Relaxed point defects in NaGaSi2O6 (C2/c)

Each is one defect in a periodic cell, named by the atoms that it adds and removes. Nearby atoms may have rearranged, and its site needn't be the most stable one. Unless it was free, the lattice is the bulk crystal's, which may come from another functional.

Si in place of one O atom (Ga8Na8O47Si17, charge -2), loosely relaxed in r2SCAN:
80
Lattice="-9.5657 0 0.0049 -1.6037 8.6965 5.0266 1.6037 8.6965 -5.0266" pbc="T T T"
O 0.205 8.627 -4.975
O -2.284 8.057 -4.345
Si -0.739 7.913 -3.841
Ga -3.581 9.555 -3.771
Na 1.119 10.468 -3.82
Si -6.386 7.814 -3.696
O -0.215 6.446 -3.509
O -4.909 10.826 -3.403
O -4.835 7.962 -3.204
O -7.356 8.325 -2.486
O -0.6 8.796 -2.452
O -3.135 9.287 -1.854
O -7.833 14.1 -1.88
O -7.925 5.032 -1.816
O -2.889 6.601 -1.564
Si -7.211 11.423 -1.564
Na -4.423 2.61 -1.305
Si -6.344 4.973 -1.33
Na -9.119 6.932 -1.267
Ga -4.382 7.719 -1.254
Si -1.608 9.444 -1.332
Si -6.316 13.985 -1.307
Ga -9.159 3.531 -1.246
Si -2.42 5.119 -1.2
Si -7.117 9.331 -1.177
Na -4.288 11.225 -1.243
Ga 0.24 12.122 -1.226
Si -2.435 13.826 -1.194
O -1.059 2.269 -1
O -5.729 6.417 -0.982
O -1.244 10.947 -0.962
O -5.769 15.458 -0.935
O -0.884 5.032 -0.69
O -0.886 13.697 -0.694
O -5.568 9.1 -0.642
O -3.437 4.451 -0.108
O -3.378 13.1 -0.067
O -8.14 0.1 0.01
O -8.151 8.769 -0.022
O -6.291 4.141 0.084
O -1.416 8.585 0.056
O -6.211 13.342 0.228
O -8.744 3.711 0.646
O -3.906 7.941 0.72
O -8.825 12.339 0.807
O -8.548 6.465 0.891
O -8.549 15.096 0.881
O -3.731 2.097 0.966
O -3.723 10.75 0.971
Si -7.159 12.158 0.957
Si -2.36 7.881 1.193
Ga -5.179 9.498 1.23
Si -3.26 3.589 1.284
Ga -9.949 5.209 1.296
Na -5.304 6.033 1.264
Si -8.002 7.883 1.348
Na -0.412 10.421 1.271
Si -3.231 12.229 1.325
Ga -9.933 13.853 1.277
Na -5.082 14.865 1.265
Si -7.25 3.551 1.374
O -1.841 6.431 1.538
O -6.504 10.778 1.562
O -1.726 3.744 1.751
O -6.442 7.994 1.839
O -1.696 12.358 1.846
O -4.196 4.276 2.437
O -4.179 12.939 2.447
O -6.886 4.756 2.505
O -8.942 8.587 2.492
O -7.089 12.953 2.537
O -2.208 8.785 2.567
O -4.714 9.361 3.191
O -4.518 6.616 3.525
O -9.417 10.899 3.487
Si -3.166 9.498 3.685
Na -1.288 6.965 3.791
Ga -5.951 7.885 3.765
Si -8.813 9.482 3.871
O -7.252 9.434 4.36

Si in place of one O atom (Ga8Na8O47Si17, charge -4), loosely relaxed in r2SCAN:
80
Lattice="-9.5657 0 0.0049 -1.6037 8.6965 5.0266 1.6037 8.6965 -5.0266" pbc="T T T"
O -2.281 7.96 -4.4
Si -0.742 7.913 -3.864
Na 1.109 10.455 -3.763
Si -6.334 7.913 -3.72
Ga -3.41 9.463 -3.736
O -4.648 10.816 -3.581
O -0.212 6.481 -3.42
O -4.785 7.957 -3.23
O -7.226 8.626 -2.595
O -0.612 8.894 -2.592
O -5.396 4.456 -2.359
O -6.653 11.153 -2.333
O -2.984 9.16 -1.876
O -7.818 13.916 -1.912
O -7.917 5.089 -1.774
O -2.982 6.541 -1.575
Si -6.888 9.812 -1.453
Na -9.103 7.017 -1.27
Ga -4.336 7.83 -1.254
Na -3.968 11.181 -1.326
Si -6.343 13.83 -1.31
Ga -9.119 3.553 -1.241
Si -6.368 5.115 -1.21
Si -2.447 5.1 -1.201
Si -1.373 9.472 -1.201
Si -2.419 13.834 -1.193
O -0.974 2.203 -1.059
Na -4.516 2.611 -1.144
Ga 0.317 11.914 -1.129
O -5.796 6.588 -0.934
O -1.677 11.018 -0.844
O -5.745 15.243 -0.84
O -0.896 5.034 -0.724
O -5.45 9.392 -0.71
O -0.928 13.864 -0.601
O -3.467 4.431 -0.118
Si -8.598 9.683 -0.121
O -3.412 13.136 -0.06
O -8.129 0.184 0.005
O -1.553 8.369 0.046
O -1.39 17.255 0
O -6.323 4.228 0.149
O -6.327 12.93 0.078
O -8.703 3.651 0.62
O -4.019 7.908 0.746
O -3.631 2.066 0.916
O -8.597 6.471 0.891
O -8.522 15.184 0.938
O -8.787 12.477 1.006
O -3.711 10.746 1.059
Si -2.47 7.759 1.208
Si -3.186 3.564 1.265
Ga -9.964 5.163 1.279
Na -5.407 6.018 1.316
Si -8.123 7.983 1.271
Ga -5.237 9.525 1.253
Si -7.221 12.233 1.283
Si -3.242 12.248 1.32
Ga -9.948 13.936 1.277
Na -5.226 14.727 1.287
Si -7.269 3.362 1.432
O -1.627 3.684 1.536
Na -0.955 10.401 1.499
O -1.942 6.321 1.596
O -6.442 10.897 1.721
O -6.525 8.031 1.843
O -1.724 12.441 1.879
O -4.104 4.269 2.433
O -4.211 12.936 2.435
O -2.257 8.709 2.544
O -6.912 4.525 2.591
O -9.008 8.358 2.661
O -4.73 9.35 3.201
O -4.608 6.575 3.44
O -9.331 10.904 3.439
Ga -6.03 7.821 3.734
Si -3.179 9.459 3.666
Na -10.713 6.928 3.755
Si -8.784 9.457 3.842
O -7.225 9.338 4.33

Si in place of one O atom (Ga8Na8O47Si17, charge +3, atomic moments summing to 0.6 μB), loosely relaxed in r2SCAN:
80
Lattice="-9.5657 0 0.0049 -1.6037 8.6965 5.0266 1.6037 8.6965 -5.0266" pbc="T T T"
O -6.654 8.883 -4.875
O -2.311 7.988 -4.364
Si -0.733 7.922 -3.866
Ga -3.576 9.494 -3.759
Na 1.171 10.406 -3.826
Si -6.417 7.875 -3.601
O -5.027 10.686 -3.587
O -0.215 6.473 -3.497
O -4.829 7.958 -3.201
O -0.553 8.84 -2.526
O -2.577 12.92 -2.547
O -5.397 4.408 -2.413
O -7.34 8.54 -2.411
O -5.419 12.911 -2.437
O -3.067 9.315 -1.861
O -7.896 5.036 -1.821
O -7.945 13.724 -1.85
O -7.63 11.082 -1.653
O -2.917 6.577 -1.528
Si -1.515 9.455 -1.36
Na -4.071 11.334 -1.41
Si -6.393 13.663 -1.417
Ga -9.148 3.521 -1.272
Si -6.36 5.151 -1.291
Ga -4.339 7.796 -1.305
Si -7.058 9.645 -1.252
Ga 0.344 12.189 -1.282
Na -4.456 2.619 -1.209
Si -2.425 5.103 -1.179
Na -9.148 6.954 -1.205
Si -2.432 13.89 -1.221
O -1.025 2.262 -1.058
O -5.792 6.602 -0.95
O -1.021 10.919 -0.955
O -0.869 4.997 -0.695
O -5.491 9.479 -0.74
O -0.889 13.745 -0.695
O -3.386 4.419 -0.044
O -1.338 8.527 0.001
O -3.41 13.303 -0.044
O -6.212 4.242 0.07
O -6.196 13.159 0.108
O -8.72 3.608 0.647
O -3.888 8.011 0.63
O -8.706 12.365 0.649
O -3.785 2.061 0.948
Si -7.718 9.599 0.926
O -3.555 10.894 0.858
O -8.604 6.373 0.992
O -8.518 15.119 0.993
Si -7.17 3.455 1.136
Na -4.983 6.001 1.137
Si -2.317 7.842 1.127
Ga -4.826 9.629 1.085
Ga -0.485 5.086 1.213
Si -7.183 12.419 1.173
Si -3.246 3.515 1.326
Si -3.186 12.39 1.305
Ga -0.417 13.924 1.258
Na -5.087 14.806 1.297
Na -0.856 10.442 1.358
O -6.613 10.839 1.379
O -1.872 6.378 1.54
O -6.861 8.302 1.713
O -1.688 3.607 1.822
O -1.65 12.472 1.828
Si -8.117 7.29 2.169
O -2.246 8.801 2.468
O -4.204 12.93 2.452
O -9.206 8.304 2.799
O -4.737 9.43 3.035
O -4.602 6.64 3.348
O -9.343 10.88 3.449
O -7.428 6.559 3.505
Si -3.157 9.511 3.616
Na -1.349 6.967 3.829
Ga -5.823 7.987 3.811
Si -8.91 9.446 3.992
O -7.29 9.255 4.324
O -3.082 8.592 4.966

Si in place of one O atom (Ga8Na8O47Si17, charge +1, atomic moments summing to 0.5 μB), loosely relaxed in r2SCAN:
80
Lattice="-9.5657 0 0.0049 -1.6037 8.6965 5.0266 1.6037 8.6965 -5.0266" pbc="T T T"
O -6.651 9.02 -4.779
O -2.303 7.991 -4.375
Si -0.73 7.908 -3.879
Ga -3.566 9.522 -3.785
Na 1.193 10.432 -3.846
Si -6.424 7.902 -3.607
O -0.202 6.459 -3.509
O -4.972 10.752 -3.516
O -4.832 7.973 -3.206
O -2.573 12.93 -2.567
O -5.394 4.328 -2.451
O -0.563 8.81 -2.519
O -5.408 13.005 -2.454
O -7.363 8.482 -2.4
O -7.871 5.014 -1.861
O -3.075 9.342 -1.875
O -7.935 13.726 -1.858
O -7.581 11.084 -1.779
O -2.901 6.614 -1.543
Si -1.526 9.465 -1.379
Si -6.375 13.789 -1.424
Ga -9.136 3.521 -1.277
Si -6.326 5.105 -1.332
Ga -4.35 7.828 -1.296
Si -7.102 9.628 -1.255
Na -4.21 11.304 -1.345
Ga 0.41 12.171 -1.323
Na -4.438 2.589 -1.221
Si -2.403 5.145 -1.178
Na -9.045 6.97 -1.206
Si -2.404 13.835 -1.201
O -1.004 2.271 -1.045
O -5.749 6.549 -1.008
O -1.02 10.933 -1.004
O -5.523 9.426 -0.751
O -0.842 5.033 -0.699
O -0.865 13.693 -0.697
O -3.37 4.444 -0.059
O -3.4 13.196 -0.063
O -6.193 4.223 0.044
O -1.366 8.56 0
O -1.433 17.305 -0.023
O -6.209 13.115 0.071
O -8.69 3.643 0.632
O -3.893 7.998 0.63
O -8.715 12.401 0.616
Si -8.106 9.571 0.725
O -3.744 2.08 0.945
O -8.527 15.158 0.943
O -8.522 6.422 1.031
O -3.739 10.836 0.958
Si -2.339 7.859 1.13
Si -7.188 12.333 1.125
Si -7.149 3.494 1.159
Ga -0.408 5.169 1.225
Na -5.151 6.073 1.224
Ga -5.075 9.482 1.185
Ga -0.403 13.907 1.224
Si -3.224 3.544 1.312
O -6.769 10.728 1.318
Si -3.246 12.32 1.321
Na -5.129 14.811 1.27
Na -0.987 10.439 1.379
O -1.85 6.403 1.515
O -1.666 3.646 1.794
O -1.696 12.448 1.825
O -6.346 8.009 1.905
Si -8.008 7.622 1.982
O -2.251 8.8 2.483
O -4.207 12.972 2.458
O -9.196 8.181 3.01
O -4.722 9.463 3.151
O -9.373 10.861 3.423
O -4.475 6.622 3.468
O -7.416 6.623 3.586
Si -3.156 9.518 3.641
Na -1.337 6.926 3.792
Ga -5.84 7.904 3.771
Si -8.915 9.442 4.013
O -7.295 9.335 4.361

Si in place of one O atom (Ga8Na8O47Si17, charge +5, atomic moments summing to 0.6 μB), loosely relaxed in r2SCAN:
80
Lattice="-9.5657 0 0.0049 -1.6037 8.6965 5.0266 1.6037 8.6965 -5.0266" pbc="T T T"
O -2.273 8.062 -4.424
Si -6.337 7.679 -3.852
Si -0.723 7.974 -3.883
Ga -3.513 9.39 -3.772
Na 0.881 10.438 -3.791
O -0.347 6.511 -3.396
O -4.8 7.894 -3.269
O -5.424 10.634 -3.216
O -7.227 8.649 -2.852
O -0.532 8.94 -2.576
O -2.641 12.936 -2.437
O -5.502 4.238 -2.283
O -5.518 12.972 -2.295
Si -6.368 9.792 -2.108
O -3.054 9.335 -1.876
O -8.049 13.666 -1.807
O -7.969 4.992 -1.728
O -2.901 6.563 -1.574
O -7.528 10.78 -1.472
Si -1.5 9.457 -1.368
Si -6.499 13.868 -1.372
Ga -4.355 7.675 -1.29
Na -3.989 11.349 -1.293
Ga 0.069 12.433 -1.328
Na -4.303 2.582 -1.228
Ga 0.339 3.497 -1.188
Si -6.428 5.06 -1.18
Si -2.476 5.088 -1.149
Na 0.357 7.003 -1.147
Si -2.549 13.887 -1.099
O -1.068 2.25 -1.008
O -5.809 6.501 -0.939
O -0.881 10.876 -0.868
O -5.508 9.305 -0.847
O -0.919 4.98 -0.664
O -0.993 13.764 -0.537
O -1.394 17.236 -0.068
O -3.486 4.498 0.001
O -1.322 8.497 -0.04
Si -7.901 10.471 0.114
O -3.481 13.217 0.057
O -6.314 4.148 0.212
O -6.28 13.447 0.189
O -8.543 12.023 0.518
O -3.868 7.974 0.608
O -8.867 3.623 0.795
O -3.682 10.778 0.918
O -3.968 2.153 1.006
O -8.565 6.432 0.988
O -8.542 14.894 1.044
Si -2.309 7.852 1.104
Ga -5.009 9.445 1.118
O -6.579 10.903 1.094
Ga -0.492 5.178 1.215
Na -5.08 6.09 1.24
Si -7.089 12.529 1.226
Si -7.339 3.527 1.293
Na -4.812 14.824 1.256
Si -3.38 3.59 1.354
Si -3.27 12.255 1.387
Ga -0.606 13.993 1.447
Na -0.877 10.372 1.462
O -1.878 6.391 1.559
O -1.811 3.647 1.84
O -6.392 8.083 1.752
O -1.705 12.424 1.866
Si -7.907 7.5 1.955
O -8.841 8.792 2.303
O -2.194 8.791 2.461
O -4.277 12.838 2.531
O -4.685 9.443 3.081
O -4.65 6.632 3.49
O -7.634 6.736 3.468
Si -3.121 9.485 3.611
O -9.425 10.917 3.643
Ga -5.841 8.057 3.713
Na -1.476 6.934 3.774
Si -8.812 9.468 3.817
O -7.252 9.404 4.364
O -9.645 8.428 4.758

Si in place of one O atom (Ga8Na8O47Si17, charge -1, atomic moments summing to 0.4 μB), loosely relaxed in r2SCAN:
80
Lattice="-9.5657 0 0.0049 -1.6037 8.6965 5.0266 1.6037 8.6965 -5.0266" pbc="T T T"
O -2.293 8.041 -4.344
Si -0.743 7.907 -3.855
Na 1.02 10.431 -3.888
Ga -3.574 9.542 -3.77
Si -6.377 7.806 -3.7
O -0.206 6.446 -3.511
O -4.91 10.826 -3.431
O -4.833 7.962 -3.194
O -7.354 8.32 -2.492
O -0.595 8.808 -2.476
O -5.411 4.365 -2.389
O -3.126 9.301 -1.853
O -7.846 14.089 -1.893
O -7.91 5.033 -1.814
Si -7.244 11.37 -1.761
O -2.913 6.589 -1.571
Na -4.404 2.591 -1.262
Ga -9.159 3.523 -1.252
Si -6.363 5.058 -1.256
Na 0.405 6.941 -1.27
Si -1.593 9.449 -1.34
Si -6.335 13.966 -1.332
Si -2.427 5.116 -1.195
Ga -4.369 7.749 -1.246
Si -7.118 9.308 -1.182
Na -4.29 11.235 -1.248
Ga 0.243 12.142 -1.238
Si -2.433 13.825 -1.182
O -1.058 2.264 -1.025
O -5.776 6.505 -0.929
O -1.208 10.944 -0.949
O -5.755 15.397 -0.885
O -0.883 5.027 -0.696
O -0.877 13.68 -0.677
O -5.571 9.148 -0.637
O -3.436 4.45 -0.096
O -3.381 13.114 -0.052
O -8.147 0.083 0.003
O -1.404 8.567 0.034
O -8.144 8.788 -0.015
O -1.413 17.304 0.02
O -6.273 4.178 0.108
O -6.261 13.158 0.135
O -8.731 3.713 0.636
O -3.903 7.955 0.712
O -8.755 12.335 0.829
O -8.538 6.464 0.882
O -8.511 15.065 0.898
O -3.728 2.093 0.97
O -3.73 10.755 0.973
Si -2.355 7.88 1.177
Ga -5.177 9.506 1.24
Si -7.163 12.28 1.195
Si -3.259 3.585 1.293
Ga -9.955 5.218 1.276
Na -5.257 6.06 1.295
Si -8.007 7.884 1.348
Na -0.408 10.416 1.269
Si -3.224 12.227 1.331
Ga -9.939 13.859 1.28
Na -5.113 14.807 1.251
Si -7.231 3.559 1.355
O -1.847 6.425 1.527
O -6.547 10.825 1.484
O -1.72 3.739 1.757
O -1.678 12.363 1.836
O -6.45 8.009 1.852
O -4.189 4.264 2.456
O -6.888 4.733 2.517
O -8.947 8.578 2.495
O -2.204 8.788 2.546
O -4.185 12.927 2.451
O -4.726 9.373 3.178
O -4.514 6.614 3.525
O -9.391 10.908 3.492
Si -3.169 9.492 3.658
Na -1.301 6.969 3.789
Ga -5.961 7.872 3.775
Si -8.815 9.473 3.873
O -7.252 9.413 4.357

Si in place of one O atom (Ga8Na8O47Si17, charge -3, atomic moments summing to 0.6 μB), loosely relaxed in r2SCAN:
80
Lattice="-9.5657 0 0.0049 -1.6037 8.6965 5.0266 1.6037 8.6965 -5.0266" pbc="T T T"
O -2.291 7.954 -4.417
Si -0.746 7.886 -3.906
Na 1.106 10.432 -3.787
Si -6.322 7.892 -3.729
Ga -3.418 9.463 -3.738
O -4.657 10.82 -3.566
O -0.221 6.444 -3.478
O -4.775 7.941 -3.23
O -7.218 8.58 -2.591
O -0.612 8.846 -2.623
O -6.698 11.146 -2.363
O -5.39 4.457 -2.337
O -2.98 9.166 -1.873
O -7.854 13.842 -1.866
O -7.915 5.094 -1.784
O -2.976 6.528 -1.546
Si -6.866 9.792 -1.498
Na -9.146 6.986 -1.28
Ga -4.333 7.822 -1.253
Na -3.958 11.197 -1.332
Si -6.35 13.838 -1.303
Na -4.473 2.6 -1.156
Ga -9.124 3.555 -1.233
Si -6.373 5.123 -1.195
Si -2.44 5.086 -1.175
Si -1.363 9.45 -1.25
Si -2.42 13.826 -1.193
Ga 0.248 11.958 -1.067
O -0.984 2.206 -1.045
O -1.583 11.05 -0.991
O -5.799 6.593 -0.92
O -5.772 15.272 -0.879
O -0.892 5.017 -0.686
O -5.445 9.402 -0.726
O -0.893 13.75 -0.641
Si -8.628 9.681 -0.225
O -3.406 4.39 -0.069
O -8.126 0.197 0.022
O -3.396 13.14 -0.046
O -1.389 17.24 -0.025
O -1.565 8.418 0.057
O -6.289 12.967 0.1
O -6.337 4.236 0.16
O -8.724 3.681 0.632
O -4.027 7.91 0.746
O -3.621 2.046 0.936
O -8.629 6.53 0.914
O -8.518 15.17 0.905
O -3.698 10.752 1.031
O -8.756 12.48 0.959
Si -2.476 7.766 1.203
Ga -5.229 9.537 1.235
Si -3.193 3.534 1.328
Ga -9.961 5.167 1.303
Na -5.414 6.031 1.332
Si -8.147 8.038 1.295
Si -3.234 12.249 1.332
Si -7.187 12.283 1.294
Ga -9.935 13.931 1.284
Na -5.166 14.745 1.271
Si -7.278 3.37 1.43
Na -0.934 10.358 1.526
O -1.935 6.326 1.589
O -6.492 10.887 1.662
O -1.65 3.654 1.77
O -6.542 8.065 1.827
O -1.705 12.421 1.873
O -4.157 4.276 2.431
O -2.263 8.714 2.537
O -4.2 12.922 2.458
O -6.935 4.524 2.598
O -9.029 8.425 2.662
O -4.737 9.365 3.184
O -4.58 6.584 3.467
O -9.328 10.934 3.459
Na -10.716 6.938 3.744
Ga -6.032 7.835 3.722
Si -3.185 9.462 3.657
Si -8.783 9.49 3.87
O -7.222 9.356 4.334

Si in place of one Na atom (Ga8Na7O48Si17, charge +3), loosely relaxed in r2SCAN:
80
Lattice="-9.5657 0 0.0049 -1.6037 8.6965 5.0266 1.6037 8.6965 -5.0266" pbc="T T T"
O -2.334 7.951 -4.343
Si -6.35 7.774 -3.755
Si -0.804 7.772 -3.791
Ga -3.578 9.457 -3.775
O -4.988 10.734 -3.467
O -0.304 6.312 -3.364
O -4.82 7.95 -3.202
O -7.357 8.261 -2.56
O -5.388 4.456 -2.5
O -0.618 8.745 -2.477
O -2.524 12.911 -2.525
O -7.888 10.685 -2.249
O -7.945 13.655 -1.95
O -7.861 5.077 -1.84
O -3.105 9.366 -1.841
O -2.872 6.606 -1.495
Si -7.197 9.357 -1.386
Si -6.374 13.837 -1.375
Na -4.427 2.585 -1.272
Ga -9.021 3.636 -1.325
Si -6.29 5.162 -1.337
Na -9.085 7.005 -1.302
Ga -4.338 7.86 -1.263
Si -1.549 9.482 -1.349
Na -4.323 11.284 -1.249
Ga 0.264 12.326 -1.185
Si -2.475 13.857 -1.171
Si -2.391 5.139 -1.134
O -0.991 10.959 -1.046
O -5.889 15.307 -1.031
O -5.735 6.592 -0.933
O -5.69 9.455 -0.8
O -0.903 13.768 -0.669
O -0.819 4.958 -0.558
O -0.882 1.975 -0.25
O -8.153 8.961 -0.121
O -6.249 4.228 0.025
O -3.363 4.458 -0.003
O -6.249 12.899 -0.039
O -3.378 13.167 0.001
O -1.401 16.94 0.034
O -1.411 8.678 0.086
O -8.703 12.298 0.63
O -3.937 8.112 0.691
O -8.727 3.486 0.77
O -3.78 2.046 0.943
O -8.467 6.574 0.896
O -8.456 15.006 0.858
O -3.752 10.802 0.959
Si -7.062 3.497 1.21
Si -2.399 8.068 1.234
Si -7.142 12.248 1.164
Si -0.405 2.477 1.257
Si -3.31 3.502 1.308
Ga -0.401 5.595 1.257
Na -5.176 6.156 1.252
Si -7.963 8.067 1.278
Ga -5.18 9.592 1.255
Na -0.405 10.45 1.257
Ga -0.401 13.934 1.254
Na -5.178 14.735 1.252
Si -3.224 12.248 1.355
O -6.606 10.802 1.549
O -1.899 6.577 1.623
O -1.645 3.49 1.744
O -6.422 8.111 1.814
O -1.663 12.302 1.889
O -8.949 8.688 2.418
O -7.011 4.437 2.532
O -2.208 8.97 2.628
O -4.12 12.88 2.568
O -4.67 9.45 3.31
O -4.629 6.589 3.439
O -9.376 10.961 3.565
Na -1.279 6.998 3.817
Ga -6.023 7.859 3.769
Si -3.164 9.353 3.899
Si -8.813 9.483 3.857
O -7.256 9.367 4.347
O -9.743 8.737 4.978

Si in place of one Na atom (Ga8Na7O48Si17, charge +2, atomic moments summing to 0.6 μB), loosely relaxed in r2SCAN:
80
Lattice="-9.5657 0 0.0049 -1.6037 8.6965 5.0266 1.6037 8.6965 -5.0266" pbc="T T T"
O -2.321 7.965 -4.356
Si -0.773 7.834 -3.83
Ga -3.578 9.46 -3.772
Si -6.383 7.834 -3.712
O -4.991 10.732 -3.461
O -0.26 6.367 -3.45
O -4.835 7.965 -3.187
O -2.493 12.916 -2.55
O -5.401 4.455 -2.471
O -7.354 8.423 -2.535
O -0.625 8.742 -2.469
O -7.839 10.877 -1.943
O -7.935 13.699 -1.914
O -7.905 5.029 -1.828
O -3.117 9.36 -1.838
O -2.922 6.599 -1.499
Si -6.367 13.839 -1.36
Na -4.439 2.589 -1.258
Ga -9.112 3.54 -1.315
Si -6.341 5.147 -1.326
Na -9.089 6.995 -1.311
Ga -4.375 7.852 -1.253
Si -7.206 9.452 -1.29
Si -1.56 9.471 -1.346
Na -4.319 11.285 -1.256
Si -2.396 5.143 -1.151
Ga 0.351 12.236 -1.196
Si -2.422 13.843 -1.185
O -1.015 10.946 -1.026
O -5.839 15.295 -1.019
O -5.794 6.589 -0.934
O -5.676 9.449 -0.736
O -0.858 13.724 -0.683
O -0.922 2.18 -0.568
O -0.829 5.003 -0.597
O -8.158 8.936 -0.064
O -6.272 4.224 0.042
O -3.35 4.425 -0.027
O -6.244 12.925 -0.002
O -3.362 13.155 -0.037
O -1.406 17.118 0.019
O -1.413 8.634 0.066
O -3.94 8.075 0.687
O -8.701 12.308 0.661
O -8.757 3.465 0.788
O -3.769 2.037 0.946
O -8.478 6.528 0.908
O -8.5 15.063 0.936
O -3.757 10.806 0.958
Si -7.104 3.486 1.214
Si -2.394 8.01 1.21
Si -7.143 12.255 1.188
Si -0.401 2.29 1.254
Si -3.262 3.487 1.301
Ga -0.4 5.486 1.255
Na -5.181 6.114 1.255
Si -7.97 8.009 1.302
Ga -5.182 9.581 1.255
Na -0.401 10.422 1.255
Si -3.223 12.255 1.328
Ga -0.4 13.897 1.255
Na -5.181 14.762 1.256
O -1.887 6.529 1.607
O -6.607 10.805 1.555
O -1.609 3.467 1.725
O -6.424 8.075 1.823
O -1.665 12.309 1.855
O -8.95 8.635 2.446
O -7.018 4.419 2.546
O -4.123 12.921 2.521
O -2.207 8.938 2.575
O -4.689 9.448 3.247
O -4.572 6.588 3.444
O -9.35 10.946 3.539
Na -1.278 6.995 3.824
Ga -5.99 7.851 3.762
Si -3.159 9.452 3.801
Si -8.804 9.471 3.858
O -7.246 9.36 4.349
O -9.739 8.741 4.98

Si in place of one Ga atom (Ga7Na8O48Si17, charge +1), relaxed in r2SCAN:
80
Lattice="-9.5657 0 0.0049 -1.6037 8.6965 5.0266 1.6037 8.6965 -5.0266" pbc="T T T"
O -2.353 8.014 -4.356
Si -0.797 7.891 -3.862
Ga -3.599 9.563 -3.775
Na 1.195 10.407 -3.781
Si -6.403 7.891 -3.684
O -0.263 6.425 -3.509
O -5.076 10.81 -3.512
O -4.846 8.016 -3.192
O -7.36 8.589 -2.557
O -5.424 4.416 -2.491
O -0.645 8.764 -2.474
O -7.922 13.737 -2.013
O -7.937 5.033 -1.834
O -3.151 9.395 -1.841
O -2.906 6.632 -1.519
O -7.768 10.923 -1.527
Si -6.366 5.135 -1.362
Si -1.59 9.49 -1.357
Si -6.379 13.86 -1.382
Na -4.38 2.601 -1.278
Ga 0.39 3.49 -1.267
Na 0.385 6.963 -1.307
Ga -4.387 7.845 -1.264
Ga 0.375 12.186 -1.267
Si -7.22 9.459 -1.168
Na -4.426 11.3 -1.245
Si -2.433 13.831 -1.165
Si -2.42 5.166 -1.143
O -1.035 2.231 -1.002
O -5.814 6.587 -1.005
O -1.054 10.963 -1.046
O -5.897 15.326 -0.997
O -5.661 9.353 -0.662
O -0.861 13.732 -0.695
O -0.877 5.042 -0.512
O -8.171 8.704 -0.061
O -8.162 0.077 -0.039
O -6.249 4.263 0.029
O -3.408 4.474 -0.046
O -1.432 8.633 0.047
O -6.28 12.964 -0.013
O -3.374 13.109 -0.037
O -1.446 17.298 0.043
O -8.783 3.808 0.738
O -3.908 7.946 0.683
O -8.74 12.354 0.655
O -3.723 2.11 0.99
O -8.714 6.4 1.008
O -3.769 10.779 1.012
O -8.535 15.121 0.982
Si -7.182 12.237 1.148
Si -7.185 3.589 1.178
Si -0.418 5.209 1.248
Si -2.343 7.864 1.163
Na -0.413 10.441 1.249
Ga -0.419 13.894 1.245
Si -3.216 3.586 1.323
Na -5.203 6.07 1.252
Si -8.066 7.862 1.345
Ga -5.203 9.516 1.254
Na -5.203 14.779 1.254
Si -3.221 12.238 1.352
O -1.688 6.403 1.492
O -6.641 10.777 1.495
O -1.618 3.806 1.761
O -6.501 7.945 1.824
O -1.662 12.354 1.843
O -4.152 4.266 2.468
O -6.992 4.482 2.543
O -8.98 8.62 2.467
O -4.12 12.973 2.51
O -2.24 8.698 2.573
O -4.749 9.354 3.171
O -4.592 6.587 3.507
O -9.352 10.96 3.543
Si -3.189 9.461 3.675
Na -10.775 6.966 3.803
Ga -6.019 7.842 3.769
Si -8.819 9.488 3.864
O -7.258 9.392 4.346
